Relaxed structures: Cc Cu2GeS3(010) on P2/c InTaO4(110)

2 cells of Cu2GeS3(010) on 2 of InTaO4(110), with [101] along [1-10]; the film is strained by +1.5% and −1.2% in the plane and +0.2% along its normal. The learned potential PET-MAD placed the film on the substrate, for up to three pairs of terminations. DFT then relaxed up to 6 Å on each side of the interface, with the rest of the substrate held and the rest of the film rigid, and the same atoms of each slab alone.

The interface (32 Cu, 16 Ge, 20 In, 80 O, 48 S and 20 Ta atoms), relaxed in r2SCAN+rVV10:
216
Lattice="-0.1122 7.5374 0 -10.3241 0 0 0 0 53.76" pbc="T T F"
O -8.974 1.103 6.549
O -3.812 1.103 6.549
O -8.515 4.595 6.607
O -3.353 4.595 6.607
In -8.726 6.629 7.188
In -3.564 6.629 7.188
Ta -8.996 2.865 7.271
Ta -3.834 2.865 7.271
O -5.554 3.23 7.691
O -0.392 3.23 7.691
O -6.874 7.229 7.82
O -1.712 7.229 7.82
O -8.117 2.599 8.897
O -2.955 2.599 8.897
O -9.749 6.267 8.996
O -4.587 6.267 8.996
In -6.273 3.436 9.619
In -1.111 3.436 9.619
Ta -6.271 7.185 9.555
Ta -1.109 7.185 9.555
O -5.437 1.384 9.801
O -0.275 1.384 9.801
O -7.209 5.309 9.827
O -2.047 5.309 9.827
O -7.823 0.034 10.6
O -2.661 0.034 10.6
O -9.64 3.963 10.668
O -4.478 3.963 10.668
In -8.837 1.865 10.88
In -3.675 1.865 10.88
Ta -8.861 5.675 10.861
Ta -3.699 5.675 10.861
O -5.333 6.632 11.399
O -0.171 6.632 11.399
O -7.071 2.865 11.564
O -1.909 2.865 11.564
O -8.115 5.548 12.592
O -2.953 5.548 12.592
O -9.806 1.784 12.75
O -4.644 1.784 12.75
Ta -6.284 2.767 13.282
Ta -1.122 2.767 13.282
In -6.34 6.556 13.265
In -1.178 6.556 13.265
O -7.225 0.878 13.507
O -2.063 0.878 13.507
O -5.534 4.492 13.474
O -0.372 4.492 13.474
O -7.925 3.117 14.344
O -2.763 3.117 14.344
O -9.728 7.04 14.377
O -4.566 7.04 14.377
Ta -8.865 1.229 14.569
Ta -3.703 1.229 14.569
In -8.921 4.977 14.586
In -3.759 4.977 14.586
O -5.344 2.212 15.101
O -0.181 2.212 15.101
O -7.147 5.985 15.259
O -1.985 5.985 15.259
O -8.115 1.113 16.301
O -2.953 1.113 16.301
O -9.918 4.886 16.459
O -4.756 4.886 16.459
In -6.34 2.121 16.975
In -1.178 2.121 16.975
Ta -6.397 5.87 16.992
Ta -1.234 5.87 16.992
O -5.534 0.058 17.184
O -0.372 0.058 17.184
O -7.337 3.981 17.216
O -2.175 3.981 17.216
O -9.728 2.606 18.086
O -4.566 2.606 18.086
O -8.037 6.22 18.053
O -2.875 6.22 18.053
In -8.921 0.543 18.295
In -3.759 0.543 18.295
Ta -8.977 4.332 18.278
Ta -3.816 4.332 18.278
O -5.456 5.315 18.811
O -0.294 5.315 18.811
O -7.147 1.551 18.969
O -1.985 1.551 18.969
O -8.197 4.245 20
O -3.057 4.237 20.007
O -4.752 0.447 20.181
O -9.925 0.452 20.163
Ta -6.392 1.407 20.688
Ta -1.244 1.415 20.698
In -6.416 5.227 20.71
In -1.276 5.208 20.701
O -5.658 3.143 20.87
O -0.481 3.135 20.856
O -7.445 7.057 20.911
O -2.279 7.053 20.948
O -8.036 1.786 21.715
O -2.891 1.789 21.716
O -9.854 5.703 21.827
In -9.002 3.648 21.915
In -3.876 3.644 21.938
O -4.678 5.714 21.863
Ta -9.082 7.441 21.982
Ta -3.9 7.452 22.046
O -5.489 0.818 22.581
O -0.319 0.833 22.562
O -2.081 4.478 22.711
O -7.235 4.569 22.74
O -9.934 3.531 23.743
O -8.349 7.433 23.666
O -3.157 7.469 23.723
O -4.836 3.549 23.761
Ta -1.194 4.183 24.333
In -6.469 0.596 24.435
Ta -6.443 4.138 24.39
In -1.154 0.404 24.456
O -7.207 2.554 24.941
O -1.24 5.907 24.94
O -2.143 2.617 25.116
O -7.092 5.825 25.312
S -9.697 0.516 26.325
S -4.707 0.654 26.323
Ge -3.403 2.579 26.457
S -4.754 4.383 26.491
Ge -8.515 6.04 26.479
S -9.813 4.221 26.606
Cu -8.554 2.385 26.656
Cu -3.752 6.33 26.865
Cu -0.674 0.616 28.2
Cu -5.884 0.565 28.309
S -2.118 2.399 28.256
S -2.092 6.257 28.349
S -7.146 2.473 28.416
Cu -0.881 4.333 28.397
Cu -5.994 4.44 28.405
S -7.333 6.262 28.352
S -9.841 0.595 30.167
S -4.562 0.56 30.196
Ge -8.503 2.35 30.154
Cu -3.331 2.506 30.177
S -9.806 4.332 30.217
S -4.674 4.346 30.225
Ge -3.383 6.135 30.158
Cu -8.612 6.289 30.22
Ge -5.9 0.48 32.114
Cu -0.726 0.626 32.086
S -7.187 2.45 32.061
S -2.087 2.465 32.082
Ge -0.794 4.249 32.114
Cu -5.944 4.394 32.086
S -7.305 6.234 32.082
S -2.081 6.219 32.061
S -4.613 0.591 33.903
Cu -8.54 2.496 33.911
S -9.831 4.36 33.903
Cu -3.434 6.264 33.911
S -9.78 0.589 33.969
Cu -3.375 2.5 33.956
S -4.673 4.358 33.969
Cu -8.593 6.268 33.956
Ge -0.74 0.48 35.759
Cu -5.892 0.623 35.78
S -2.025 2.449 35.811
S -7.249 2.464 35.786
Ge -5.958 4.249 35.759
Cu -0.786 4.392 35.78
S -7.243 6.218 35.811
S -2.143 6.232 35.786
S -9.74 0.566 37.657
S -4.639 0.58 37.678
Ge -3.347 2.365 37.71
Cu -8.497 2.51 37.682
S -9.858 4.349 37.678
S -4.634 4.335 37.657
Ge -8.566 6.133 37.71
Cu -3.391 6.279 37.682
Cu -0.769 0.611 39.508
S -2.06 2.475 39.499
Cu -5.987 4.38 39.508
S -7.278 6.244 39.499
Cu -5.928 0.615 39.552
S -7.226 2.473 39.565
Cu -0.822 4.384 39.552
S -2.121 6.242 39.565
S -9.802 0.579 41.382
S -4.578 0.565 41.407
Ge -8.511 2.364 41.356
Cu -3.339 2.507 41.376
S -9.796 4.333 41.407
S -4.696 4.348 41.382
Ge -3.405 6.133 41.356
Cu -8.557 6.276 41.376
Ge -5.886 0.478 43.307
Cu -0.74 0.638 43.273
S -7.191 2.443 43.259
S -2.104 2.479 43.28
Ge -0.78 4.247 43.307
Cu -5.958 4.406 43.273
S -7.323 6.248 43.28
S -2.085 6.212 43.259
S -4.605 0.596 45.09
S -9.824 4.364 45.09
S -9.789 0.564 45.183
Cu -8.505 2.469 45.162
Cu -3.289 2.497 45.242
S -4.683 4.332 45.183
Cu -3.399 6.237 45.162
Cu -8.508 6.265 45.242
Cu -6.388 0.565 46.454
Cu -1.282 4.334 46.454
Ge -1.158 0.585 46.564
Ge -6.376 4.354 46.564
S -7.318 2.494 47.146
S -2.212 6.263 47.146
S -2.122 2.404 47.233
S -7.34 6.173 47.233

The strained slab of Cc Cu2GeS3(010) alone (32 Cu, 16 Ge and 48 S atoms), relaxed in r2SCAN+rVV10:
96
Lattice="-0.1122 7.5374 0 -10.3241 0 0 0 0 34.56" pbc="T T F"
S -9.84 0.541 6.792
S -4.734 4.309 6.793
S -4.704 0.598 6.862
S -9.922 4.368 6.862
Cu -8.991 2.457 7.539
Ge -3.791 2.474 7.496
Ge -9.009 6.244 7.496
Cu -3.885 6.225 7.539
Cu -5.904 0.613 8.818
Cu -0.69 0.609 8.758
S -2.058 2.457 8.841
Cu -5.909 4.38 8.759
Cu -0.798 4.38 8.818
S -7.277 6.227 8.841
S -7.219 2.49 8.924
S -2.113 6.258 8.924
S -9.822 0.593 10.73
S -4.579 0.563 10.75
Ge -8.499 2.361 10.713
Cu -3.35 2.526 10.735
S -9.797 4.332 10.749
S -4.716 4.361 10.73
Ge -3.393 6.13 10.713
Cu -8.569 6.294 10.735
Cu -0.725 0.632 12.635
S -7.185 2.457 12.609
S -2.085 2.471 12.63
Cu -5.943 4.401 12.635
S -7.303 6.24 12.63
S -2.079 6.225 12.609
Ge -5.899 0.487 12.663
Ge -0.793 4.255 12.663
S -9.778 0.596 14.517
S -4.612 0.598 14.451
Cu -8.539 2.502 14.46
Cu -3.374 2.506 14.504
S -9.83 4.366 14.451
S -4.672 4.364 14.517
Cu -8.592 6.275 14.504
Cu -3.433 6.271 14.46
Ge -0.739 0.486 16.308
Cu -5.891 0.63 16.328
S -7.248 2.47 16.335
Ge -5.957 4.255 16.308
Cu -0.785 4.398 16.328
S -2.142 6.239 16.335
S -2.024 2.455 16.36
S -7.242 6.224 16.36
S -9.738 0.572 18.205
S -4.638 0.587 18.227
Cu -8.496 2.517 18.231
S -4.632 4.341 18.205
S -9.857 4.356 18.227
Cu -3.39 6.285 18.231
Ge -3.346 2.371 18.259
Ge -8.564 6.14 18.259
S -2.059 2.482 20.047
S -7.277 6.251 20.047
Cu -5.927 0.622 20.101
Cu -0.768 0.618 20.056
S -7.225 2.48 20.114
Cu -5.986 4.387 20.056
Cu -0.821 4.39 20.101
S -2.119 6.249 20.114
S -9.801 0.586 21.931
Ge -8.51 2.371 21.904
Cu -3.338 2.514 21.924
S -4.695 4.355 21.931
Ge -3.404 6.14 21.904
Cu -8.556 6.283 21.924
S -4.577 0.571 21.956
S -9.795 4.34 21.956
Cu -0.738 0.644 23.821
S -7.19 2.45 23.808
S -2.103 2.486 23.828
Cu -5.957 4.413 23.821
S -2.084 6.218 23.808
S -7.321 6.255 23.828
Ge -5.885 0.485 23.856
Ge -0.779 4.253 23.856
S -4.604 0.602 25.639
S -9.822 4.371 25.639
S -9.788 0.57 25.731
Cu -8.504 2.475 25.71
S -4.682 4.339 25.731
Cu -3.398 6.244 25.71
Cu -3.288 2.503 25.79
Cu -8.506 6.272 25.79
Cu -6.387 0.572 27.002
Cu -1.281 4.34 27.002
Ge -1.157 0.592 27.112
Ge -6.375 4.36 27.112
S -7.317 2.501 27.695
S -2.211 6.269 27.695
S -2.121 2.411 27.782
S -7.339 6.179 27.782
